Relaxed surfaces of Sc5CoGa2 (Pbam)

Miller indices refer to the conventional cell with roughly a = 6.2 Å, b = 11.3 Å, c = 4.5 Å. A slab's termination, or an adsorbate's site, needn't be the most stable one. Unless it was free, the lattice is the bulk crystal's, which may come from another functional.

A (100) slab (4 Co, 8 Ga and 20 Sc atoms), relaxed in RPBE with the first 23 atoms held:
32
Lattice="4.4921 0 0 0 11.4597 0 0 0 26.5554" pbc="T T F"
Sc 2.246 6.521 6.254
Sc 0 3.473 6.587
Ga 2.246 9.422 6.792
Sc 0 11.44 7.481
Co 0 5.615 7.581
Ga 2.246 1.806 7.805
Sc 0 8.14 8
Sc 2.246 4.638 8.525
Sc 2.246 10.443 9.346
Sc 0 2.455 9.678
Ga 2.246 7.523 9.729
Co 0 0 10.455
Sc 0 5.73 10.455
Ga 2.246 3.937 11.18
Sc 0 9.005 11.232
Sc 2.246 1.016 11.564
Sc 2.246 6.746 12.491
Sc 0 3.275 12.824
Ga 2.246 9.667 12.875
Sc 0 0 13.601
Co 0 5.73 13.601
Ga 2.246 1.793 14.326
Sc 0 8.184 14.377
Sc 2.246 4.736 14.652
Sc 2.246 10.371 15.53
Sc 0 2.396 16.045
Ga 2.246 7.533 16.242
Sc 0 5.7 16.542
Co 0 11.34 16.479
Ga 2.246 3.689 17.209
Sc 0 9.19 17.464
Sc 2.246 0.793 17.8

A (100) slab with H added as an adsorbate (8 Co, 16 Ga, 1 H and 40 Sc atoms), relaxed in RPBE with the first 46 atoms held:
65
Lattice="8.9842 0 0 0 11.4597 0 0 0 26.5554" pbc="T T F"
Sc 2.246 6.521 6.254
Sc 6.738 6.521 6.254
Sc 0 3.473 6.587
Sc 4.492 3.473 6.587
Ga 2.246 9.422 6.792
Ga 6.738 9.422 6.792
Sc 0 11.44 7.481
Sc 4.492 11.44 7.481
Co 0 5.615 7.581
Co 4.492 5.615 7.581
Ga 2.246 1.806 7.805
Ga 6.738 1.806 7.805
Sc 0 8.14 8
Sc 4.492 8.14 8
Sc 2.246 4.638 8.525
Sc 6.738 4.638 8.525
Sc 2.246 10.443 9.346
Sc 6.738 10.443 9.346
Sc 0 2.455 9.678
Sc 4.492 2.455 9.678
Ga 2.246 7.523 9.729
Ga 6.738 7.523 9.729
Co 0 0 10.455
Co 4.492 0 10.455
Sc 0 5.73 10.455
Sc 4.492 5.73 10.455
Ga 2.246 3.937 11.18
Ga 6.738 3.937 11.18
Sc 0 9.005 11.232
Sc 4.492 9.005 11.232
Sc 2.246 1.016 11.564
Sc 6.738 1.016 11.564
Sc 2.246 6.746 12.491
Sc 6.738 6.746 12.491
Sc 0 3.275 12.824
Sc 4.492 3.275 12.824
Ga 2.246 9.667 12.875
Ga 6.738 9.667 12.875
Sc 0 0 13.601
Sc 4.492 0 13.601
Co 0 5.73 13.601
Co 4.492 5.73 13.601
Ga 2.246 1.793 14.326
Ga 6.738 1.793 14.326
Sc 0 8.184 14.377
Sc 4.492 8.184 14.377
Sc 2.245 4.727 14.637
Sc 6.74 4.727 14.637
Sc 2.242 10.364 15.533
Sc 6.742 10.364 15.533
Sc 4.492 2.377 16.014
Sc 0 2.317 16.075
Ga 2.245 7.504 16.218
Ga 6.74 7.504 16.218
Sc 0 5.662 16.521
Sc 4.492 5.668 16.522
Co 4.492 11.314 16.469
Co 0 11.29 16.642
Ga 2.246 3.642 17.183
Ga 6.739 3.642 17.183
Sc 0 9.099 17.474
Sc 4.492 9.154 17.462
Sc 2.376 0.757 17.817
Sc 6.608 0.757 17.817
H 0 0.903 17.85

A (100) slab with H added as an adsorbate (8 Co, 16 Ga, 1 H and 40 Sc atoms), relaxed in RPBE with the first 46 atoms held:
65
Lattice="8.9842 0 0 0 11.4597 0 0 0 26.5554" pbc="T T F"
Sc 2.246 6.521 6.254
Sc 6.738 6.521 6.254
Sc 0 3.473 6.587
Sc 4.492 3.473 6.587
Ga 2.246 9.422 6.792
Ga 6.738 9.422 6.792
Sc 0 11.44 7.481
Sc 4.492 11.44 7.481
Co 0 5.615 7.581
Co 4.492 5.615 7.581
Ga 2.246 1.806 7.805
Ga 6.738 1.806 7.805
Sc 0 8.14 8
Sc 4.492 8.14 8
Sc 2.246 4.638 8.525
Sc 6.738 4.638 8.525
Sc 2.246 10.443 9.346
Sc 6.738 10.443 9.346
Sc 0 2.455 9.678
Sc 4.492 2.455 9.678
Ga 2.246 7.523 9.729
Ga 6.738 7.523 9.729
Co 0 0 10.455
Co 4.492 0 10.455
Sc 0 5.73 10.455
Sc 4.492 5.73 10.455
Ga 2.246 3.937 11.18
Ga 6.738 3.937 11.18
Sc 0 9.005 11.232
Sc 4.492 9.005 11.232
Sc 2.246 1.016 11.564
Sc 6.738 1.016 11.564
Sc 2.246 6.746 12.491
Sc 6.738 6.746 12.491
Sc 0 3.275 12.824
Sc 4.492 3.275 12.824
Ga 2.246 9.667 12.875
Ga 6.738 9.667 12.875
Sc 0 0 13.601
Sc 4.492 0 13.601
Co 0 5.73 13.601
Co 4.492 5.73 13.601
Ga 2.246 1.793 14.326
Ga 6.738 1.793 14.326
Sc 0 8.184 14.377
Sc 4.492 8.184 14.377
Sc 2.185 4.751 14.706
Sc 6.799 4.751 14.707
Sc 2.224 10.332 15.534
Sc 6.76 10.331 15.534
Sc 4.493 2.349 16.064
Sc 0 2.375 16.065
Ga 2.258 7.473 16.113
Ga 6.726 7.472 16.114
Sc 4.492 5.652 16.507
Co 0 11.306 16.509
Co 4.492 11.284 16.473
Sc 0 5.773 16.866
Ga 2.262 3.639 17.239
Ga 6.723 3.641 17.241
Sc 4.491 9.155 17.442
Sc 0.001 8.992 17.513
Sc 2.206 0.738 17.814
Sc 6.778 0.738 17.813
H 0.003 7.137 18.353

A (100) slab with OH added as an adsorbate (8 Co, 16 Ga, 1 H, 1 O and 40 Sc atoms), relaxed in RPBE with the first 46 atoms held:
66
Lattice="8.9842 0 0 0 11.4597 0 0 0 26.5554" pbc="T T F"
Sc 2.246 6.521 6.254
Sc 6.738 6.521 6.254
Sc 0 3.473 6.587
Sc 4.492 3.473 6.587
Ga 2.246 9.422 6.792
Ga 6.738 9.422 6.792
Sc 0 11.44 7.481
Sc 4.492 11.44 7.481
Co 0 5.615 7.581
Co 4.492 5.615 7.581
Ga 2.246 1.806 7.805
Ga 6.738 1.806 7.805
Sc 0 8.14 8
Sc 4.492 8.14 8
Sc 2.246 4.638 8.525
Sc 6.738 4.638 8.525
Sc 2.246 10.443 9.346
Sc 6.738 10.443 9.346
Sc 0 2.455 9.678
Sc 4.492 2.455 9.678
Ga 2.246 7.523 9.729
Ga 6.738 7.523 9.729
Co 0 0 10.455
Co 4.492 0 10.455
Sc 0 5.73 10.455
Sc 4.492 5.73 10.455
Ga 2.246 3.937 11.18
Ga 6.738 3.937 11.18
Sc 0 9.005 11.232
Sc 4.492 9.005 11.232
Sc 2.246 1.016 11.564
Sc 6.738 1.016 11.564
Sc 2.246 6.746 12.491
Sc 6.738 6.746 12.491
Sc 0 3.275 12.824
Sc 4.492 3.275 12.824
Ga 2.246 9.667 12.875
Ga 6.738 9.667 12.875
Sc 0 0 13.601
Sc 4.492 0 13.601
Co 0 5.73 13.601
Co 4.492 5.73 13.601
Ga 2.246 1.793 14.326
Ga 6.738 1.793 14.326
Sc 0 8.184 14.377
Sc 4.492 8.184 14.377
Sc 2.246 4.723 14.667
Sc 6.738 4.735 14.672
Sc 2.246 10.44 15.39
Sc 6.738 10.237 15.604
Sc 0.024 2.381 16.07
Sc 4.468 2.381 16.07
Ga 2.247 7.492 16.119
Ga 6.738 7.46 16.237
Co 0.004 11.315 16.425
Co 4.488 11.316 16.424
Sc 0.008 5.693 16.562
Sc 4.484 5.693 16.562
Ga 2.246 3.64 17.25
Ga 6.738 3.681 17.224
Sc 0.369 9.282 17.579
Sc 4.123 9.283 17.579
Sc 6.738 0.778 17.733
Sc 2.247 0.597 17.874
O 2.246 9.986 18.817
H 2.246 9.819 19.78

A (100) slab with OH added as an adsorbate (8 Co, 16 Ga, 1 H, 1 O and 40 Sc atoms), relaxed in RPBE with the first 46 atoms held:
66
Lattice="8.9842 0 0 0 11.4597 0 0 0 26.5554" pbc="T T F"
Sc 2.246 6.521 6.254
Sc 6.738 6.521 6.254
Sc 0 3.473 6.587
Sc 4.492 3.473 6.587
Ga 2.246 9.422 6.792
Ga 6.738 9.422 6.792
Sc 0 11.44 7.481
Sc 4.492 11.44 7.481
Co 0 5.615 7.581
Co 4.492 5.615 7.581
Ga 2.246 1.806 7.805
Ga 6.738 1.806 7.805
Sc 0 8.14 8
Sc 4.492 8.14 8
Sc 2.246 4.638 8.525
Sc 6.738 4.638 8.525
Sc 2.246 10.443 9.346
Sc 6.738 10.443 9.346
Sc 0 2.455 9.678
Sc 4.492 2.455 9.678
Ga 2.246 7.523 9.729
Ga 6.738 7.523 9.729
Co 0 0 10.455
Co 4.492 0 10.455
Sc 0 5.73 10.455
Sc 4.492 5.73 10.455
Ga 2.246 3.937 11.18
Ga 6.738 3.937 11.18
Sc 0 9.005 11.232
Sc 4.492 9.005 11.232
Sc 2.246 1.016 11.564
Sc 6.738 1.016 11.564
Sc 2.246 6.746 12.491
Sc 6.738 6.746 12.491
Sc 0 3.275 12.824
Sc 4.492 3.275 12.824
Ga 2.246 9.667 12.875
Ga 6.738 9.667 12.875
Sc 0 0 13.601
Sc 4.492 0 13.601
Co 0 5.73 13.601
Co 4.492 5.73 13.601
Ga 2.246 1.793 14.326
Ga 6.738 1.793 14.326
Sc 0 8.184 14.377
Sc 4.492 8.184 14.377
Sc 2.171 4.743 14.711
Sc 6.818 4.746 14.72
Sc 2.218 10.328 15.533
Sc 6.771 10.324 15.54
Ga 2.259 7.449 16.044
Ga 6.718 7.45 16.047
Sc 4.499 2.342 16.066
Sc 8.982 2.364 16.077
Sc 4.489 5.638 16.485
Co 0.005 11.308 16.523
Co 4.495 11.268 16.47
Sc 0.013 5.757 16.937
Ga 2.271 3.624 17.244
Ga 6.72 3.634 17.26
Sc 4.495 9.148 17.428
Sc 0.001 8.975 17.541
Sc 2.218 0.727 17.818
Sc 6.775 0.723 17.822
O 8.944 7.11 18.591
H 8.268 6.924 19.264

A (100) slab (8 Co, 16 Ga and 40 Sc atoms), relaxed in RPBE with the first 46 atoms held:
64
Lattice="8.9842 0 0 0 11.4597 0 0 0 26.5554" pbc="T T F"
Sc 2.246 6.521 6.254
Sc 6.738 6.521 6.254
Sc 0 3.473 6.587
Sc 4.492 3.473 6.587
Ga 2.246 9.422 6.792
Ga 6.738 9.422 6.792
Sc 0 11.44 7.481
Sc 4.492 11.44 7.481
Co 0 5.615 7.581
Co 4.492 5.615 7.581
Ga 2.246 1.806 7.805
Ga 6.738 1.806 7.805
Sc 0 8.14 8
Sc 4.492 8.14 8
Sc 2.246 4.638 8.525
Sc 6.738 4.638 8.525
Sc 2.246 10.443 9.346
Sc 6.738 10.443 9.346
Sc 0 2.455 9.678
Sc 4.492 2.455 9.678
Ga 2.246 7.523 9.729
Ga 6.738 7.523 9.729
Co 0 0 10.455
Co 4.492 0 10.455
Sc 0 5.73 10.455
Sc 4.492 5.73 10.455
Ga 2.246 3.937 11.18
Ga 6.738 3.937 11.18
Sc 0 9.005 11.232
Sc 4.492 9.005 11.232
Sc 2.246 1.016 11.564
Sc 6.738 1.016 11.564
Sc 2.246 6.746 12.491
Sc 6.738 6.746 12.491
Sc 0 3.275 12.824
Sc 4.492 3.275 12.824
Ga 2.246 9.667 12.875
Ga 6.738 9.667 12.875
Sc 0 0 13.601
Sc 4.492 0 13.601
Co 0 5.73 13.601
Co 4.492 5.73 13.601
Ga 2.246 1.793 14.326
Ga 6.738 1.793 14.326
Sc 0 8.184 14.377
Sc 4.492 8.184 14.377
Sc 2.245 4.734 14.65
Sc 6.739 4.734 14.651
Sc 2.246 10.37 15.53
Sc 6.738 10.37 15.53
Sc 0 2.399 16.047
Sc 4.492 2.401 16.046
Ga 2.244 7.537 16.242
Ga 6.741 7.536 16.242
Sc 0 5.7 16.544
Sc 4.492 5.702 16.532
Co 0 11.342 16.476
Co 4.492 11.341 16.482
Ga 2.248 3.695 17.214
Ga 6.737 3.695 17.215
Sc 0 9.196 17.463
Sc 4.492 9.184 17.462
Sc 2.25 0.799 17.797
Sc 6.735 0.799 17.797

A (100) slab (4 Co, 8 Ga and 20 Sc atoms), relaxed in r2SCAN with the first 14 atoms held:
32
Lattice="4.4861 0 0 0 11.4275 0 0 0 26.1194" pbc="T T F"
Ga 2.243 7.43 10.748
Sc 0 2.498 10.799
Co 0 0 11.54
Sc 0 5.714 11.54
Ga 2.243 3.997 12.331
Sc 0 8.929 12.28
Sc 2.243 1.091 12.59
Sc 2.243 6.805 13.53
Sc 0 3.216 13.839
Ga 2.243 9.711 13.788
Sc 0 0 14.58
Co 0 5.714 14.58
Sc 0 8.212 15.32
Ga 2.243 1.716 15.371
Sc 2.243 6.424 7.447
Sc 0 3.367 7.787
Ga 2.243 9.297 8.088
Co 0 5.501 8.733
Sc 0 11.311 8.728
Ga 2.243 1.712 9.095
Sc 0 8.02 9.106
Sc 2.243 4.556 9.682
Sc 2.243 10.35 10.581
Sc 2.243 4.636 15.538
Sc 2.243 10.27 16.438
Sc 0 2.306 17.013
Ga 2.243 7.425 17.024
Sc 0 5.597 17.391
Co 0 11.215 17.387
Ga 2.243 3.583 18.031
Sc 0 9.081 18.332
Sc 2.243 0.71 18.672

A (110) slab (4 Co, 8 Ga and 20 Sc atoms, net moment 1.4 μB), relaxed in r2SCAN with the first 11 atoms held:
32
Lattice="4.4861 0 0 0 12.9442 0 0 0 25.7425" pbc="T T F"
Sc 0 8.202 10.761
Ga 2.243 0.383 11.42
Sc 2.243 10.285 11.681
Sc 0 2.426 12.068
Ga 2.243 7.598 12.817
Sc 0 5.711 12.925
Sc 0 12.183 12.925
Ga 2.243 3.824 13.033
Sc 0 8.997 13.782
Sc 2.243 1.137 14.169
Ga 2.243 11.04 14.43
Sc 0 2.885 7.841
Ga 2.243 4.708 7.995
Ga 2.243 0.839 8.166
Sc 0 6.385 8.223
Sc 2.243 10.84 8.805
Ga 2.243 8.012 8.967
Sc 0 0.167 9.667
Co 0 4.403 10
Sc 2.243 2.834 10.058
Co 0 10.764 10.558
Sc 2.243 5.808 10.682
Sc 0 3.306 15.139
Sc 2.243 5.698 15.087
Co 0 7.045 15.425
Co 0 0.722 15.652
Sc 2.243 8.503 16.019
Sc 0 11.127 16.139
Sc 2.243 0.278 16.94
Ga 2.243 3.517 17.027
Sc 0 5.649 17.306
Sc 0 2.138 17.94

A (201) slab (10 Co, 20 Ga and 50 Sc atoms), relaxed in r2SCAN with the first 24 atoms held:
80
Lattice="10.8381 0 0 0 11.4275 0 0 0 26.1922" pbc="T T F"
Ga 1.11 1.716 11.183
Sc 9.245 2.498 11.193
Sc 3.826 3.216 11.193
Ga 6.529 3.997 11.183
Ga 7.417 7.43 12.493
Sc 10.12 8.212 12.483
Sc 4.701 8.929 12.483
Ga 1.998 9.711 12.493
Sc 2.143 6.805 12.707
Sc 7.562 10.336 12.707
Co 5.116 0 13.096
Sc 10.535 0 13.096
Sc 5.116 5.714 13.096
Co 10.535 5.714 13.096
Sc 2.67 1.091 13.485
Sc 8.089 4.623 13.485
Ga 8.234 1.716 13.699
Sc 5.531 2.498 13.709
Sc 0.112 3.216 13.709
Ga 2.815 3.997 13.699
Ga 3.703 7.43 15.01
Sc 6.406 8.212 15
Sc 0.987 8.929 15
Ga 9.122 9.711 15.01
Ga 3.762 7.444 7.508
Sc 6.505 8.121 7.514
Sc 1.086 9.02 7.514
Ga 9.182 9.697 7.508
Sc 9.409 6.595 7.684
Sc 3.99 10.546 7.684
Sc 10.223 0.878 8.292
Sc 4.804 4.836 8.292
Sc 1.677 5.794 8.26
Sc 7.096 11.348 8.259
Ga 4.922 1.892 8.649
Sc 2.127 2.351 8.598
Sc 7.546 3.363 8.598
Ga 10.341 3.821 8.649
Co 7.242 5.965 8.579
Co 1.823 11.176 8.579
Ga 0.184 7.46 9.921
Ga 5.603 9.681 9.921
Sc 2.889 8.361 9.965
Sc 8.308 8.78 9.965
Sc 5.78 6.818 10.317
Sc 0.361 10.323 10.317
Co 3.326 5.758 10.416
Co 8.745 11.383 10.416
Sc 3.418 0.029 10.606
Sc 8.837 5.685 10.606
Sc 6.404 1.116 10.999
Sc 0.985 4.598 10.999
Sc 9.247 6.83 15.193
Sc 3.828 10.312 15.193
Sc 1.394 5.743 15.586
Sc 6.814 11.399 15.587
Co 1.487 0.044 15.776
Co 6.906 5.669 15.776
Sc 9.871 1.105 15.875
Sc 4.452 4.609 15.875
Sc 1.923 2.648 16.227
Sc 7.342 3.066 16.228
Ga 4.629 1.746 16.271
Ga 10.048 3.967 16.272
Ga 10.729 7.606 17.543
Ga 5.31 9.535 17.543
Co 8.409 0.251 17.614
Co 2.99 5.463 17.614
Sc 2.686 8.065 17.595
Sc 8.105 9.077 17.595
Sc 3.136 0.08 17.933
Sc 8.555 5.634 17.933
Sc 5.428 6.592 17.9
Sc 0.009 10.55 17.9
Sc 6.242 0.882 18.509
Sc 0.823 4.833 18.509
Ga 1.05 1.731 18.684
Sc 9.146 2.408 18.679
Sc 3.727 3.307 18.678
Ga 6.47 3.983 18.684

A (120) slab (6 Co, 12 Ga and 30 Sc atoms, net moment 0.3 μB), relaxed in r2SCAN with the first 16 atoms held:
48
Lattice="4.4861 0 0 0 16.6867 0 0 0 26.8994" pbc="T T F"
Sc 2.243 4.93 11.614
Sc 0 7.198 11.814
Ga 2.243 15.043 12.419
Ga 2.243 2.134 12.839
Sc 0 16.678 12.882
Co 0 4.948 13.128
Sc 0 13.291 13.128
Ga 2.243 7.762 13.417
Sc 0 9.905 13.373
Ga 2.243 11.539 13.837
Sc 0 2.698 14.441
Sc 2.243 4.966 14.642
Sc 2.243 0.332 15.133
Sc 0 7.163 15.21
Co 0 15.507 15.21
Sc 2.243 13.994 15.286
Sc 2.243 16.168 7.782
Sc 0 2.206 8.055
Sc 0 12.185 8.287
Ga 2.243 13.637 8.512
Ga 2.243 10.708 8.795
Sc 0 8.892 8.973
Co 0 0.321 9.143
Ga 2.243 3.548 9.133
Sc 0 5.385 9.146
Ga 2.243 7.109 9.669
Sc 0 14.885 10.04
Sc 2.243 0.662 10.482
Co 0 10.905 10.707
Sc 2.243 12.554 11.032
Sc 0 2.85 11.17
Sc 2.243 9.526 11.303
Sc 2.243 9.381 15.683
Sc 0 11.615 16.034
Ga 2.243 2.764 16.727
Sc 0 4.446 16.976
Ga 2.243 6.624 17.065
Sc 0 0.968 17.224
Co 0 9.216 17.21
Ga 2.243 15.856 17.644
Sc 0 14.271 17.672
Ga 2.243 12.32 17.777
Sc 2.243 9.226 18.577
Sc 0 7.06 18.657
Co 0 2.928 18.914
Sc 0 11.182 19.055
Sc 2.243 4.48 19.153
Sc 2.243 1.448 19.365

A (210) slab (8 Co, 16 Ga and 40 Sc atoms, net moment 1.4 μB), relaxed in r2SCAN with the first 29 atoms held:
64
Lattice="4.4861 0 0 0 23.6499 0 0 0 28.4434" pbc="T T F"
Sc 0 0.121 12.069
Sc 0 6.043 12.107
Co 0 8.648 12.18
Sc 0 20.473 12.18
Sc 0 11.252 12.254
Sc 0 17.175 12.291
Sc 2.243 13.627 12.915
Ga 2.243 1.264 13.326
Ga 2.243 19.017 13.386
Sc 2.243 7.863 13.475
Sc 0 3.126 13.649
Co 0 14.951 13.649
Sc 2.243 22.039 13.823
Ga 2.243 10.885 13.912
Ga 2.243 4.988 13.973
Sc 2.243 16.275 14.383
Sc 0 12.727 15.007
Sc 0 18.65 15.045
Sc 0 9.429 15.118
Co 0 21.254 15.118
Sc 0 0.209 15.191
Sc 0 6.131 15.229
Sc 2.243 2.583 15.853
Ga 2.243 7.974 16.324
Ga 2.243 13.87 16.263
Sc 2.243 20.47 16.413
Co 0 3.907 16.587
Sc 0 15.732 16.587
Sc 2.243 10.995 16.761
Ga 2.243 23.143 7.891
Sc 0 1.543 8.061
Sc 2.243 20.183 8.076
Ga 2.243 3.251 8.626
Sc 0 17.296 9.13
Sc 0 4.873 9.246
Sc 0 22.168 9.187
Co 0 19.635 9.558
Sc 2.243 0.942 10.226
Ga 2.243 6.355 10.386
Co 0 2.528 10.518
Sc 2.243 9.177 10.732
Ga 2.243 12.095 10.739
Sc 2.243 18.85 10.674
Ga 2.243 16.002 10.797
Sc 0 14.178 10.904
Ga 2.243 21.789 10.854
Sc 2.243 3.752 11.462
Ga 2.243 17.573 17.073
Ga 2.243 23.641 17.096
Sc 2.243 5.116 17.442
Sc 0 1.931 17.941
Sc 0 21.951 17.895
Sc 0 7.561 17.978
Co 0 10.135 18.014
Sc 0 12.786 18.201
Sc 0 18.702 18.374
Sc 2.243 15.054 18.7
Ga 2.243 20.168 19.089
Sc 2.243 9.383 19.166
Co 0 16.282 19.286
Ga 2.243 12.505 20.076
Sc 2.243 17.475 20.317
Sc 0 10.917 20.605
Sc 0 14.459 20.841
